Relaxed surfaces of Zr5CuBi3 (P63/mcm)

Miller indices refer to the conventional cell with roughly a = 8.8 Å, c = 5.9 Å. A slab's termination, or an adsorbate's site, needn't be the most stable one. Unless it was free, the lattice is the bulk crystal's, which may come from another functional.

A (10-10) slab (12 Bi, 4 Cu and 20 Zr atoms), relaxed in r2SCAN:
36
Lattice="5.9066 0 0 0 8.7771 0 0 0 28.4737" pbc="T T F"
Bi 1.477 2.607 7.321
Bi 4.43 6.17 7.321
Zr 0 0 8.036
Zr 2.953 0 8.036
Zr 4.43 3.282 8.491
Zr 1.477 5.496 8.491
Zr 1.477 2.125 10.401
Cu 0 4.389 10.406
Cu 2.953 4.389 10.406
Zr 4.43 6.652 10.401
Bi 4.43 1.023 10.47
Bi 1.477 7.754 10.47
Zr 4.43 3.271 12.406
Zr 1.477 5.506 12.406
Zr 0 0 12.987
Zr 2.953 0 12.987
Bi 1.477 2.68 13.362
Bi 4.43 6.097 13.362
Bi 4.43 1.708 15.111
Bi 1.477 7.069 15.111
Zr 0 4.389 15.487
Zr 2.953 4.389 15.487
Zr 1.477 1.118 16.068
Zr 4.43 7.659 16.068
Bi 1.477 3.366 18.003
Bi 4.43 5.411 18.003
Cu 0 0 18.068
Cu 2.953 0 18.068
Zr 4.43 2.263 18.073
Zr 1.477 6.514 18.073
Zr 1.477 1.107 19.982
Zr 4.43 7.67 19.982
Zr 0 4.389 20.438
Zr 2.953 4.389 20.438
Bi 4.43 1.782 21.152
Bi 1.477 6.995 21.152

A (0001) slab (24 Bi, 8 Cu and 40 Zr atoms), relaxed in r2SCAN:
72
Lattice="8.7771 0 0 0 15.2023 0 0 0 26.8133" pbc="T T F"
Zr 4.379 2.55 7.742
Zr 0.009 10.119 7.738
Cu 4.389 7.599 7.839
Bi 1.609 3.003 8.652
Bi 6.221 4.647 8.68
Bi 0.975 7.497 8.68
Bi 6.047 10.655 8.68
Bi 1.782 12.298 8.65
Bi 5.318 15.109 8.653
Zr 2.211 0.066 9.239
Zr 7.603 1.873 9.242
Zr 3.327 5.556 9.202
Zr 6.682 7.675 9.206
Zr 3.193 9.562 9.203
Zr 7.712 13.271 9.243
Zr 0.009 5.065 10.342
Zr 4.38 12.672 10.338
Zr 4.381 2.529 10.465
Cu 4.388 7.6 10.485
Zr 0.009 10.139 10.467
Cu 8.776 0.002 10.565
Zr 6.461 0.014 11.906
Zr 1.157 1.993 11.917
Zr 5.528 5.626 11.899
Zr 2.12 7.616 11.906
Zr 5.551 9.564 11.893
Zr 1.13 13.193 11.911
Bi 7.092 2.981 11.961
Bi 2.658 4.66 11.953
Bi 7.821 7.568 11.954
Bi 2.717 10.576 11.954
Bi 7.03 12.258 11.962
Bi 3.404 15.166 11.96
Cu 8.767 0 13.335
Zr 4.385 2.533 13.389
Zr 0.004 5.068 13.424
Zr 0.004 10.136 13.384
Zr 4.385 12.667 13.429
Cu 4.399 7.602 13.479
Bi 5.344 0.033 14.859
Zr 7.638 1.975 14.915
Bi 1.73 2.941 14.861
Bi 6.074 4.621 14.853
Zr 3.231 5.609 14.896
Bi 0.984 7.638 14.853
Zr 6.705 7.588 14.907
Zr 3.259 9.611 14.902
Bi 6.136 10.545 14.851
Bi 1.672 12.228 14.86
Zr 7.615 13.24 14.92
Zr 2.268 15.188 14.907
Cu 4.389 7.599 16.249
Cu 0 0.001 16.329
Zr 0.008 5.073 16.348
Zr 4.38 12.664 16.346
Zr 4.379 2.536 16.471
Zr 0.008 10.131 16.475
Zr 1.061 2.045 17.611
Zr 5.563 5.728 17.571
Zr 2.177 7.535 17.574
Zr 5.454 9.533 17.57
Zr 1.195 13.241 17.61
Zr 6.483 15.129 17.607
Bi 3.414 0.104 18.133
Bi 6.945 2.955 18.133
Bi 7.118 12.148 18.133
Bi 2.779 4.598 18.162
Bi 7.848 7.694 18.16
Bi 2.607 10.506 18.163
Cu 8.776 0.002 18.975
Zr 0.01 5.051 19.071
Zr 4.379 12.684 19.076

A (11-20) slab (18 Bi, 6 Cu and 30 Zr atoms), relaxed in r2SCAN:
54
Lattice="5.9066 0 0 0 15.2023 0 0 0 28.3107" pbc="T T F"
Bi 4.43 3.029 7.904
Bi 4.43 12.174 7.904
Zr 4.43 0 7.968
Zr 1.477 2.096 8.715
Bi 4.43 7.601 8.698
Zr 1.477 13.106 8.715
Cu 0.247 0 9.754
Cu 2.706 0 9.754
Zr 2.978 5.014 9.793
Zr 5.882 5.014 9.793
Zr 2.978 10.189 9.793
Zr 5.882 10.189 9.793
Bi 1.477 7.601 10.55
Zr 4.43 1.91 10.828
Zr 4.43 13.293 10.828
Bi 1.477 2.941 11.492
Bi 1.477 12.261 11.492
Zr 4.43 7.601 11.892
Zr 1.477 0 12.127
Bi 4.43 4.659 12.483
Bi 4.43 10.543 12.483
Zr 1.477 5.704 12.95
Zr 1.477 9.499 12.95
Bi 4.43 0 13.134
Zr 0 2.526 14.155
Zr 2.953 2.526 14.155
Cu 0 7.601 14.155
Cu 2.953 7.601 14.155
Zr 0 12.677 14.155
Zr 2.953 12.677 14.155
Bi 1.477 0 15.177
Zr 4.43 5.704 15.36
Zr 4.43 9.499 15.36
Bi 1.477 4.659 15.828
Bi 1.477 10.543 15.828
Zr 4.43 0 16.183
Zr 1.477 7.601 16.418
Bi 4.43 2.941 16.819
Bi 4.43 12.261 16.819
Zr 1.477 1.91 17.483
Zr 1.477 13.293 17.483
Bi 4.43 7.601 17.76
Zr 0.025 5.014 18.518
Zr 2.928 5.014 18.518
Zr 0.025 10.189 18.518
Zr 2.928 10.189 18.518
Cu 3.2 0 18.557
Cu 5.66 0 18.557
Zr 4.43 2.096 19.595
Bi 1.477 7.601 19.612
Zr 4.43 13.106 19.595
Zr 1.477 0 20.343
Bi 1.477 3.029 20.406
Bi 1.477 12.174 20.406

A (21-30) slab (24 Bi, 8 Cu and 40 Zr atoms), relaxed in r2SCAN:
72
Lattice="5.9066 0 0 0 23.222 0 0 0 28.0708" pbc="T T F"
Bi 4.43 4.399 7.352
Zr 4.43 1.403 7.943
Zr 1.477 3.585 8.344
Bi 4.43 21.611 8.411
Zr 2.955 6.595 8.976
Zr 5.905 6.595 8.976
Zr 1.477 22.665 9.045
Bi 1.477 9.272 9.109
Cu 0.247 1.694 9.701
Cu 2.707 1.694 9.701
Bi 4.43 17.204 10.139
Zr 4.43 3.762 10.425
Zr 4.43 9.461 10.405
Bi 4.43 12.527 10.368
Zr 2.974 19.978 10.615
Zr 5.886 19.978 10.615
Bi 1.477 4.85 10.972
Zr 4.43 0.002 11.089
Zr 1.477 11.592 11.144
Bi 4.43 6.751 11.635
Zr 2.978 14.868 11.679
Zr 5.882 14.868 11.679
Bi 1.477 17.552 11.837
Zr 1.477 7.827 11.886
Bi 1.477 22.305 11.921
Zr 1.477 2.08 12.053
Cu 2.99 9.957 12.59
Cu 5.87 9.957 12.59
Bi 4.43 2.307 13.022
Bi 4.43 20.819 13.187
Zr 4.43 17.834 13.261
Zr 4.43 12.038 13.493
Zr 0 4.965 13.641
Zr 2.953 4.965 13.641
Bi 1.477 13.132 13.696
Zr 1.477 19.845 13.841
Zr 4.43 8.353 14.23
Zr 0 0.011 14.43
Zr 2.953 0.011 14.43
Bi 4.43 15.066 14.375
Zr 1.477 16.16 14.578
Zr 1.477 10.364 14.81
Bi 1.477 7.379 14.884
Bi 1.477 2.669 15.049
Cu 0.037 18.241 15.481
Cu 2.916 18.241 15.481
Zr 4.43 2.896 16.017
Bi 4.43 5.893 16.15
Bi 4.43 10.646 16.234
Zr 4.43 20.371 16.184
Zr 0.024 13.33 16.391
Zr 2.929 13.33 16.391
Bi 1.477 21.447 16.436
Zr 4.43 16.607 16.927
Zr 1.477 4.974 16.982
Bi 4.43 0.126 17.098
Zr 0.021 8.22 17.456
Zr 2.932 8.22 17.456
Zr 1.477 1.214 17.646
Bi 1.477 15.671 17.702
Zr 1.477 18.737 17.666
Bi 1.477 10.994 17.932
Cu 3.2 3.283 18.37
Cu 5.66 3.283 18.37
Zr 4.43 5.534 19.026
Bi 4.43 18.926 18.961
Zr 0.002 21.603 19.095
Zr 2.951 21.603 19.095
Zr 4.43 1.391 19.727
Bi 1.477 6.587 19.66
Zr 1.477 3.573 20.128
Bi 1.477 0.577 20.718
